Relaxed structures: Pnma TiB(001) on Fm-3m Cu(110)

5 cells of TiB(001) on 10 of Cu(110), with [120] along [3-32]; the film is strained by +0.1% and −3.2% in the plane and +0.9% along its normal. The learned potential PET-MAD placed the film on the substrate, for up to three pairs of terminations. DFT then relaxed up to 6 Å on each side of the interface, with the rest of the substrate held and the rest of the film rigid, and the same atoms of each slab alone.

The interface (60 B, 100 Cu and 60 Ti atoms), relaxed in r2SCAN+rVV10:
220
Lattice="-7.5718 3.5694 0 -2.5239 -10.7081 0 0 0 38.4" pbc="T T F"
Cu -3.782 -8.925 6.668
Cu -8.83 -5.356 6.668
Cu -6.306 -5.356 6.668
Cu -3.782 -5.356 6.668
Cu -8.83 -1.787 6.668
Cu -6.306 -1.787 6.668
Cu -3.782 -1.787 6.668
Cu -1.258 -1.787 6.668
Cu -6.306 1.783 6.668
Cu -3.782 1.783 6.668
Cu -7.568 -7.141 7.803
Cu -5.044 -7.141 7.803
Cu -2.52 -7.141 7.803
Cu -7.568 -3.571 7.803
Cu -5.044 -3.571 7.803
Cu -2.52 -3.571 7.803
Cu -7.568 -0.002 7.803
Cu -5.044 -0.002 7.803
Cu -2.52 -0.002 7.803
Cu -7.568 3.568 7.803
Cu -6.305 -8.923 9.1
Cu -3.781 -8.923 9.1
Cu -8.829 -5.354 9.1
Cu -6.305 -5.354 9.1
Cu -3.781 -5.354 9.1
Cu -8.829 -1.784 9.1
Cu -6.305 -1.785 9.1
Cu -3.781 -1.784 9.1
Cu -1.257 -1.784 9.1
Cu -6.305 1.785 9.1
Cu -7.57 -7.139 10.335
Cu -5.046 -7.139 10.335
Cu -2.523 -7.139 10.335
Cu -7.57 -3.57 10.335
Cu -5.046 -3.57 10.335
Cu -2.523 -3.57 10.335
Cu -7.57 0 10.335
Cu -5.046 0 10.335
Cu -2.523 0 10.335
Cu -7.57 3.569 10.335
Cu -3.786 -8.924 11.573
Cu -8.834 -5.354 11.573
Cu -6.31 -5.354 11.573
Cu -3.786 -5.354 11.573
Cu -1.262 -5.354 11.573
Cu -6.31 -1.785 11.573
Cu -3.786 -1.785 11.573
Cu -1.262 -1.785 11.573
Cu -6.31 1.785 11.573
Cu -3.786 1.785 11.573
Cu -7.549 -7.155 12.811
Cu -2.516 -7.117 12.768
Cu -2.54 -3.589 12.827
Cu -5.039 -0.032 12.771
Cu -2.509 -0.028 12.819
Cu -7.544 3.543 12.781
Cu -5.011 -7.126 12.886
Cu -7.591 -3.513 12.881
Cu -5.05 -3.525 12.905
Cu -7.578 -0.034 12.875
Cu -3.689 -8.987 14.027
Cu -6.189 -8.931 14.032
Cu -6.326 -5.31 13.969
Cu -6.252 1.724 14.032
Cu -8.751 -5.396 14.142
Cu -3.784 -1.763 14.126
Cu -1.256 -1.804 14.078
Cu -3.866 -5.329 14.202
Cu -1.283 -5.322 14.203
Cu -6.328 -1.757 14.22
Cu -2.472 -7.189 15.112
Cu -4.919 0.082 15.148
Cu -7.402 3.448 15.182
Cu -7.303 -7.231 15.27
Cu -2.614 -3.491 15.29
Cu -2.445 0.087 15.346
Cu -7.513 -3.587 15.48
Cu -7.674 0.008 15.5
Cu -4.84 -7.533 15.656
Cu -5.039 -3.15 15.89
Cu -5.692 -5.377 16.162
Cu -3.218 -9.183 16.534
Cu -1.204 -1.592 16.592
Cu -6.353 1.825 16.623
Cu -3.299 -5.51 16.668
Cu -5.935 -0.943 16.85
Cu -4.046 1.552 16.772
Cu -3.584 -1.582 16.989
Cu -8.537 -6.38 17.06
Cu -1.78 -7.401 17.262
Cu -1.907 -3.655 17.477
Cu -8.008 -1.907 17.545
Cu -6.239 -7.065 17.75
Cu -7.122 -4.525 17.812
Cu -2.391 0.401 17.827
Cu -4.023 -7.946 18.384
Cu -0.279 -0.376 18.415
Cu -7.208 0.441 18.398
Cu -4.898 -5.196 18.49
Cu -5.847 -2.592 18.458
B -5.982 -8.864 18.994
Ti -4.633 -0.241 19.133
B -8.049 -3.279 19.192
Ti -3.543 -3.105 19.249
B -2.535 -1.073 19.236
Ti -5.581 2.575 19.207
B -7.103 -6.046 19.308
Ti -2.538 -5.946 19.265
Ti -9.219 -5.286 19.29
B -1.487 -3.963 19.426
Ti -7.329 -1.375 20.317
Ti -1.808 0.847 20.331
Ti -5.352 -7.021 20.377
Ti -6.348 -4.204 20.419
Ti -0.818 -2.032 20.361
B -5.191 -2.132 20.545
B -6.225 0.73 20.507
B -3.207 -7.815 20.572
B -9.764 -7.134 20.55
B -4.193 -4.97 20.572
B -2.378 -9.144 21.421
B -3.367 -6.279 21.424
B -4.362 -3.42 21.422
B -5.388 -0.573 21.355
B -6.4 2.271 21.389
Ti -7.8 -6.38 21.512
Ti -2.225 -4.235 21.529
Ti -8.793 -3.516 21.507
Ti -3.238 -1.348 21.481
Ti -4.246 1.486 21.467
Ti -4.03 -8.16 22.685
Ti -5.028 -5.305 22.692
Ti -6.037 -2.448 22.673
Ti -0.493 -0.313 22.674
Ti -7.047 0.398 22.659
B -6.153 -7.359 22.779
B -7.158 -4.503 22.788
B -1.603 -2.358 22.783
B -8.162 -1.65 22.789
B -2.62 0.498 22.776
B -5.992 -8.914 23.677
B -6.997 -6.059 23.695
B -1.433 -3.911 23.694
B -8 -3.202 23.692
B -2.453 -1.056 23.681
Ti -2.563 -5.972 23.803
Ti -9.132 -5.258 23.799
Ti -3.573 -3.108 23.801
Ti -4.59 -0.257 23.79
Ti -5.601 2.592 23.79
Ti -5.344 -7.041 24.958
Ti -6.354 -4.186 24.958
Ti -0.801 -2.044 24.958
Ti -7.363 -1.33 24.958
Ti -1.81 0.811 24.958
B -3.209 -7.842 25.074
B -9.771 -7.128 25.074
B -4.219 -4.986 25.074
B -5.228 -2.131 25.074
B -6.238 0.725 25.074
B -2.367 -9.144 25.977
B -3.377 -6.288 25.977
B -4.386 -3.433 25.977
B -5.396 -0.577 25.977
B -6.405 2.278 25.977
Ti -7.806 -6.376 26.094
Ti -2.253 -4.234 26.094
Ti -8.815 -3.521 26.094
Ti -3.263 -1.379 26.094
Ti -4.272 1.477 26.094
Ti -4.006 -8.154 27.238
Ti -5.015 -5.299 27.238
Ti -6.025 -2.443 27.238
Ti -0.472 -0.301 27.238
Ti -7.035 0.412 27.238
B -6.151 -7.357 27.353
B -7.16 -4.502 27.353
B -1.608 -2.36 27.353
B -8.17 -1.646 27.353
B -2.617 0.495 27.353
B -5.975 -8.908 28.252
B -6.985 -6.052 28.252
B -1.432 -3.911 28.252
B -7.994 -3.197 28.252
B -2.442 -1.055 28.252
Ti -2.547 -5.962 28.389
Ti -9.109 -5.248 28.389
Ti -3.556 -3.106 28.389
Ti -4.566 -0.251 28.389
Ti -5.575 2.605 28.389
Ti -5.331 -7.035 29.504
Ti -6.341 -4.18 29.504
Ti -0.788 -2.038 29.504
Ti -7.351 -1.324 29.504
Ti -1.798 0.817 29.504
B -3.184 -7.834 29.669
B -9.746 -7.12 29.669
B -4.194 -4.978 29.669
B -5.203 -2.123 29.669
B -6.213 0.733 29.669
B -2.363 -9.144 30.514
B -3.372 -6.288 30.514
B -4.382 -3.433 30.514
B -5.391 -0.577 30.514
B -6.401 2.278 30.514
Ti -7.794 -6.361 30.792
Ti -2.242 -4.22 30.792
Ti -8.804 -3.506 30.792
Ti -3.251 -1.364 30.792
Ti -4.261 1.491 30.792
B -6.005 -7.303 31.671
B -7.015 -4.447 31.671
B -1.462 -2.306 31.671
B -8.024 -1.592 31.671
B -2.472 0.55 31.671
Ti -4.054 -8.195 31.791
Ti -5.064 -5.339 31.791
Ti -6.073 -2.484 31.791
Ti -0.52 -0.342 31.791
Ti -7.083 0.372 31.791

The strained slab of Pnma TiB(001) alone (60 B and 60 Ti atoms), relaxed in r2SCAN+rVV10:
120
Lattice="-7.5718 3.5694 0 -2.5239 -10.7081 0 0 0 25.6" pbc="T T F"
Ti -2.525 -5.954 6.522
Ti -9.088 -5.24 6.522
Ti -3.535 -3.099 6.522
Ti -4.545 -0.243 6.522
Ti -5.554 2.612 6.522
B -6.145 -8.994 6.697
B -7.155 -6.138 6.697
B -1.602 -3.996 6.697
B -8.164 -3.283 6.697
B -2.612 -1.141 6.697
Ti -5.333 -7.074 7.505
Ti -6.343 -4.219 7.505
Ti -0.79 -2.077 7.505
Ti -7.352 -1.363 7.505
Ti -1.8 0.778 7.505
B -3.199 -7.855 7.811
B -9.761 -7.141 7.811
B -4.208 -4.999 7.811
B -5.218 -2.144 7.811
B -6.227 0.712 7.811
B -2.363 -9.159 8.64
B -3.372 -6.303 8.64
B -4.382 -3.448 8.64
B -5.392 -0.592 8.64
B -6.401 2.263 8.64
Ti -7.8 -6.396 8.819
Ti -2.247 -4.254 8.819
Ti -8.809 -3.54 8.819
Ti -3.256 -1.398 8.819
Ti -4.266 1.457 8.819
Ti -4.028 -8.185 9.934
Ti -5.037 -5.329 9.934
Ti -6.047 -2.474 9.934
Ti -0.494 -0.332 9.934
Ti -7.056 0.382 9.934
B -6.147 -7.377 10.067
B -7.156 -4.522 10.067
B -1.603 -2.38 10.067
B -8.166 -1.666 10.067
B -2.613 0.475 10.067
B -5.971 -8.926 10.98
B -6.98 -6.071 10.98
B -1.428 -3.929 10.98
B -7.99 -3.215 10.98
B -2.437 -1.073 10.98
Ti -2.568 -5.99 11.072
Ti -9.13 -5.276 11.072
Ti -3.577 -3.135 11.072
Ti -4.587 -0.279 11.072
Ti -5.596 2.576 11.072
Ti -5.332 -7.057 12.235
Ti -6.341 -4.202 12.235
Ti -0.788 -2.06 12.235
Ti -7.351 -1.346 12.235
Ti -1.798 0.795 12.235
B -3.196 -7.857 12.351
B -9.759 -7.144 12.351
B -4.206 -5.002 12.351
B -5.216 -2.147 12.351
B -6.225 0.709 12.351
B -2.354 -9.159 13.253
B -3.364 -6.304 13.253
B -4.374 -3.449 13.253
B -5.383 -0.593 13.253
B -6.393 2.262 13.253
Ti -7.793 -6.392 13.371
Ti -2.24 -4.25 13.371
Ti -8.803 -3.536 13.371
Ti -3.25 -1.395 13.371
Ti -4.26 1.461 13.371
Ti -3.993 -8.17 14.515
Ti -5.003 -5.315 14.515
Ti -6.012 -2.459 14.515
Ti -0.46 -0.317 14.515
Ti -7.022 0.396 14.515
B -6.138 -7.373 14.63
B -7.148 -4.518 14.63
B -1.595 -2.376 14.63
B -8.157 -1.662 14.63
B -2.605 0.479 14.63
B -5.963 -8.924 15.529
B -6.972 -6.068 15.529
B -1.419 -3.926 15.529
B -7.982 -3.213 15.529
B -2.429 -1.071 15.529
Ti -2.534 -5.978 15.666
Ti -9.096 -5.264 15.666
Ti -3.544 -3.122 15.666
Ti -4.553 -0.267 15.666
Ti -5.563 2.589 15.666
Ti -5.319 -7.051 16.78
Ti -6.328 -4.196 16.78
Ti -0.776 -2.054 16.78
Ti -7.338 -1.34 16.78
Ti -1.785 0.801 16.78
B -3.172 -7.85 16.946
B -9.734 -7.136 16.946
B -4.181 -4.994 16.946
B -5.191 -2.139 16.946
B -6.2 0.717 16.946
B -2.35 -9.16 17.791
B -3.36 -6.304 17.791
B -4.369 -3.449 17.791
B -5.379 -0.593 17.791
B -6.388 2.262 17.791
Ti -7.782 -6.377 18.069
Ti -2.229 -4.236 18.069
Ti -8.791 -3.522 18.069
Ti -3.239 -1.38 18.069
Ti -4.248 1.475 18.069
B -5.993 -7.319 18.948
B -7.002 -4.463 18.948
B -1.45 -2.322 18.948
B -8.012 -1.608 18.948
B -2.459 0.534 18.948
Ti -4.041 -8.211 19.068
Ti -5.051 -5.355 19.068
Ti -6.061 -2.5 19.068
Ti -0.508 -0.358 19.068
Ti -7.07 0.356 19.068

The interface (60 B, 100 Cu and 60 Ti atoms), relaxed in r2SCAN+rVV10:
220
Lattice="-7.5718 3.5694 0 -2.5239 -10.7081 0 0 0 38.4" pbc="T T F"
Cu -3.782 -8.925 6.596
Cu -8.83 -5.356 6.596
Cu -6.306 -5.356 6.596
Cu -3.782 -5.356 6.596
Cu -8.83 -1.787 6.596
Cu -6.306 -1.787 6.596
Cu -3.782 -1.787 6.596
Cu -1.258 -1.787 6.596
Cu -6.306 1.783 6.596
Cu -3.782 1.783 6.596
Cu -7.568 -7.141 7.731
Cu -5.044 -7.141 7.731
Cu -2.52 -7.141 7.731
Cu -7.568 -3.571 7.731
Cu -5.044 -3.571 7.731
Cu -2.52 -3.571 7.731
Cu -7.568 -0.002 7.731
Cu -5.044 -0.002 7.731
Cu -2.52 -0.002 7.731
Cu -7.568 3.568 7.731
Cu -6.305 -8.923 9.029
Cu -3.781 -8.923 9.029
Cu -8.829 -5.354 9.029
Cu -6.305 -5.354 9.029
Cu -3.781 -5.354 9.029
Cu -8.829 -1.784 9.029
Cu -6.305 -1.785 9.029
Cu -3.781 -1.784 9.029
Cu -1.257 -1.784 9.029
Cu -6.305 1.785 9.029
Cu -7.57 -7.139 10.264
Cu -5.046 -7.139 10.264
Cu -2.523 -7.139 10.264
Cu -7.57 -3.57 10.264
Cu -5.046 -3.57 10.264
Cu -2.523 -3.57 10.264
Cu -7.57 0 10.264
Cu -5.046 0 10.264
Cu -2.523 0 10.264
Cu -7.57 3.569 10.264
Cu -3.786 -8.924 11.502
Cu -8.834 -5.354 11.502
Cu -6.31 -5.354 11.502
Cu -3.786 -5.354 11.502
Cu -1.262 -5.354 11.502
Cu -6.31 -1.785 11.502
Cu -3.786 -1.785 11.502
Cu -1.262 -1.785 11.502
Cu -6.31 1.785 11.502
Cu -3.786 1.785 11.502
Cu -2.515 -7.154 12.713
Cu -2.533 -3.563 12.713
Cu -7.556 0.018 12.732
Cu -2.544 -0.008 12.743
Cu -10.086 -7.138 12.767
Cu -7.556 -7.097 12.809
Cu -5.056 -7.123 12.767
Cu -7.58 -3.631 12.815
Cu -5.052 -3.581 12.799
Cu -5.05 0.007 12.777
Cu -3.782 -8.938 13.931
Cu -8.797 -1.778 13.931
Cu -6.298 -8.889 14.038
Cu -3.82 -5.35 13.988
Cu -6.311 -1.825 13.967
Cu -1.259 -1.785 13.958
Cu -6.266 1.844 14.024
Cu -6.306 -5.339 14.143
Cu -3.821 -1.782 14.072
Cu -8.845 -5.419 14.153
Cu -2.508 -7.087 15.104
Cu -2.576 -3.585 15.118
Cu -2.485 -0.011 15.216
Cu -7.509 0.052 15.182
Cu -5.101 -7.167 15.291
Cu -4.961 0.082 15.266
Cu -7.584 -3.662 15.423
Cu -7.553 3.457 15.369
Cu -7.505 -7.11 15.466
Cu -5.041 -3.575 15.488
Cu -3.645 -8.839 16.28
Cu -1.268 -5.267 16.327
Cu -6.201 -1.629 16.309
Cu -1.328 -1.967 16.416
Cu -3.901 -5.518 16.457
Cu -6.15 1.739 16.565
Cu -3.649 1.672 16.702
Cu -3.777 -1.489 16.849
Cu -6.366 -5.304 17.118
Cu -8.873 -6.145 17.234
Cu -2.189 -7.158 17.443
Cu -2.806 -3.769 17.447
Cu -1.843 -0.044 17.554
Cu -7.344 -2.881 17.774
Cu -7.854 0.009 17.763
Cu -4.843 -7.244 17.894
Cu -5.556 -0.18 18.06
Cu -5.055 -3.266 18.178
Cu -7.415 2.465 18.403
Cu -3.265 -9.007 18.577
Ti -7.169 -7.296 19.003
Ti -1.553 -5.204 19.203
Ti -2.42 -2.184 19.216
Ti -8.139 -4.505 19.273
Ti -3.45 0.672 19.257
B -3.566 -4.25 19.436
B -4.531 -1.402 19.432
B -5.619 1.435 19.441
B -2.654 -7.184 19.513
B -9.212 -6.451 19.487
B -4.424 -2.964 20.243
B -5.419 -0.116 20.246
B -3.468 -5.834 20.271
Ti -5.599 -5.093 20.277
Ti -6.585 -2.178 20.311
B -6.475 2.714 20.292
B -2.455 -8.708 20.441
Ti -7.588 0.636 20.391
Ti -4.622 -7.887 20.464
Ti -1.07 -0.057 20.471
Ti -8.341 -6.138 21.542
Ti -2.795 -3.971 21.536
Ti -3.798 -1.107 21.544
Ti -4.818 1.746 21.535
Ti -1.8 -6.824 21.564
B -7.222 -4.069 21.598
B -8.234 -1.22 21.621
B -6.226 -6.912 21.671
B -1.675 -1.935 21.653
B -2.701 0.94 21.681
B -6.388 -5.356 22.511
B -0.835 -3.238 22.541
B -7.391 -2.519 22.507
B -5.394 -8.22 22.584
Ti -5.265 -3.315 22.636
B -1.851 -0.376 22.588
Ti -3.26 -9.024 22.694
Ti -4.262 -6.156 22.661
Ti -6.272 -0.468 22.654
Ti -7.282 2.381 22.67
Ti -7.042 -7.237 23.829
Ti -1.478 -5.105 23.817
Ti -8.038 -4.383 23.814
Ti -2.493 -2.251 23.828
Ti -3.51 0.608 23.839
B -2.603 -7.151 23.945
B -9.167 -6.438 23.945
B -3.616 -4.297 23.94
B -4.627 -1.446 23.941
B -5.635 1.411 23.945
B -2.442 -8.709 24.84
B -3.451 -5.854 24.84
B -4.461 -2.998 24.84
B -5.47 -0.143 24.84
B -6.48 2.713 24.84
Ti -4.575 -7.908 24.957
Ti -5.584 -5.053 24.957
Ti -6.594 -2.197 24.957
Ti -1.041 -0.056 24.957
Ti -7.603 0.658 24.957
Ti -1.8 -6.839 26.118
Ti -8.363 -6.125 26.118
Ti -2.81 -3.983 26.118
Ti -3.819 -1.128 26.118
Ti -4.829 1.728 26.118
B -6.228 -6.925 26.234
B -7.237 -4.07 26.234
B -1.684 -1.928 26.234
B -8.247 -1.214 26.234
B -2.694 0.927 26.234
B -5.384 -8.225 27.125
B -6.393 -5.37 27.125
B -0.841 -3.228 27.125
B -7.403 -2.514 27.125
B -1.85 -0.373 27.125
Ti -3.251 -9.026 27.247
Ti -4.26 -6.171 27.247
Ti -5.27 -3.315 27.247
Ti -6.28 -0.46 27.247
Ti -7.289 2.396 27.247
Ti -7.027 -7.238 28.408
Ti -1.474 -5.097 28.408
Ti -8.037 -4.383 28.408
Ti -2.484 -2.241 28.408
Ti -3.494 0.614 28.408
B -2.601 -7.152 28.53
B -9.163 -6.438 28.53
B -3.611 -4.296 28.53
B -4.62 -1.441 28.53
B -5.63 1.415 28.53
B -2.429 -8.706 29.431
B -3.439 -5.851 29.431
B -4.448 -2.995 29.431
B -5.458 -0.14 29.431
B -6.468 2.716 29.431
Ti -4.561 -7.9 29.504
Ti -5.571 -5.045 29.504
Ti -6.581 -2.189 29.504
Ti -1.028 -0.048 29.504
Ti -7.59 0.666 29.504
Ti -1.781 -6.831 30.7
Ti -8.343 -6.117 30.7
Ti -2.791 -3.976 30.7
Ti -3.8 -1.12 30.7
Ti -4.81 1.735 30.7
B -6.237 -6.925 30.891
B -7.247 -4.069 30.891
B -1.694 -1.928 30.891
B -8.257 -1.214 30.891
B -2.704 0.928 30.891
B -5.309 -8.193 31.572
B -6.318 -5.337 31.572
B -0.765 -3.196 31.572
B -7.328 -2.482 31.572
B -1.775 -0.34 31.572
Ti -3.338 -9.076 31.847
Ti -4.348 -6.22 31.847
Ti -5.357 -3.365 31.847
Ti -6.367 -0.509 31.847
Ti -7.376 2.346 31.847

The strained slab of Pnma TiB(001) alone (60 B and 60 Ti atoms), relaxed in r2SCAN+rVV10:
120
Lattice="-7.5718 3.5694 0 -2.5239 -10.7081 0 0 0 25.92" pbc="T T F"
Ti -7.126 -7.294 6.612
Ti -1.573 -5.152 6.612
Ti -8.135 -4.438 6.612
Ti -2.583 -2.296 6.612
Ti -3.592 0.559 6.612
B -2.502 -7.105 6.963
B -9.064 -6.391 6.963
B -3.511 -4.249 6.963
B -4.521 -1.394 6.963
B -5.53 1.462 6.963
B -2.429 -8.692 7.665
B -3.439 -5.837 7.665
B -4.449 -2.981 7.665
B -5.458 -0.126 7.665
B -6.468 2.73 7.665
Ti -4.566 -7.9 7.791
Ti -5.576 -5.045 7.791
Ti -6.585 -2.189 7.791
Ti -1.033 -0.048 7.791
Ti -7.595 0.666 7.791
B -6.229 -6.925 9.038
Ti -1.795 -6.83 9.027
Ti -8.357 -6.117 9.027
B -7.238 -4.069 9.038
Ti -2.805 -3.975 9.027
B -1.686 -1.927 9.038
B -8.248 -1.214 9.038
Ti -3.814 -1.12 9.027
B -2.695 0.928 9.038
Ti -4.824 1.736 9.027
B -5.384 -8.225 9.944
B -6.394 -5.37 9.944
B -0.841 -3.228 9.944
B -7.403 -2.514 9.944
B -1.851 -0.373 9.944
Ti -3.253 -9.028 10.07
Ti -4.263 -6.172 10.07
Ti -5.272 -3.317 10.07
Ti -6.282 -0.461 10.07
Ti -7.292 2.394 10.07
Ti -7.035 -7.241 11.246
Ti -1.482 -5.1 11.246
Ti -8.044 -4.386 11.246
Ti -2.492 -2.244 11.246
Ti -3.501 0.611 11.246
B -2.613 -7.156 11.371
B -9.176 -6.442 11.371
B -3.623 -4.301 11.371
B -4.633 -1.445 11.371
B -5.642 1.41 11.371
B -2.447 -8.711 12.264
B -3.456 -5.855 12.264
B -4.466 -3 12.264
B -5.476 -0.144 12.264
B -6.485 2.711 12.264
Ti -4.58 -7.91 12.38
Ti -5.59 -5.054 12.38
Ti -6.599 -2.199 12.38
Ti -1.046 -0.057 12.38
Ti -7.609 0.657 12.38
Ti -1.806 -6.84 13.542
Ti -8.368 -6.127 13.542
Ti -2.815 -3.985 13.542
Ti -3.825 -1.129 13.542
Ti -4.834 1.726 13.542
B -6.233 -6.927 13.658
B -7.242 -4.071 13.658
B -1.69 -1.93 13.658
B -8.252 -1.216 13.658
B -2.699 0.926 13.658
B -5.389 -8.227 14.549
B -6.399 -5.372 14.549
B -0.846 -3.23 14.549
B -7.408 -2.516 14.549
B -1.856 -0.375 14.549
Ti -3.256 -9.028 14.671
Ti -4.266 -6.172 14.671
Ti -5.275 -3.317 14.671
Ti -6.285 -0.461 14.671
Ti -7.294 2.394 14.671
Ti -7.032 -7.24 15.832
Ti -1.48 -5.098 15.832
Ti -8.042 -4.385 15.832
Ti -2.489 -2.243 15.832
Ti -3.499 0.613 15.832
B -2.606 -7.154 15.954
B -9.168 -6.44 15.954
B -3.616 -4.298 15.954
B -4.625 -1.442 15.954
B -5.635 1.413 15.954
B -2.434 -8.708 16.855
Ti -4.567 -7.902 16.928
B -3.444 -5.852 16.855
Ti -5.576 -5.047 16.928
B -4.454 -2.997 16.855
Ti -6.586 -2.191 16.928
B -5.463 -0.141 16.855
Ti -1.033 -0.05 16.928
Ti -7.595 0.664 16.928
B -6.473 2.714 16.855
Ti -1.786 -6.833 18.124
Ti -8.349 -6.119 18.124
Ti -2.796 -3.977 18.124
Ti -3.805 -1.122 18.124
Ti -4.815 1.734 18.124
B -6.243 -6.927 18.315
B -7.252 -4.071 18.315
B -1.7 -1.929 18.315
B -8.262 -1.216 18.315
B -2.709 0.926 18.315
B -5.314 -8.195 18.995
B -6.323 -5.339 18.995
B -0.771 -3.197 18.995
B -7.333 -2.484 18.995
B -1.78 -0.342 18.995
Ti -3.343 -9.078 19.271
Ti -4.353 -6.222 19.271
Ti -5.362 -3.367 19.271
Ti -6.372 -0.511 19.271
Ti -7.382 2.345 19.271
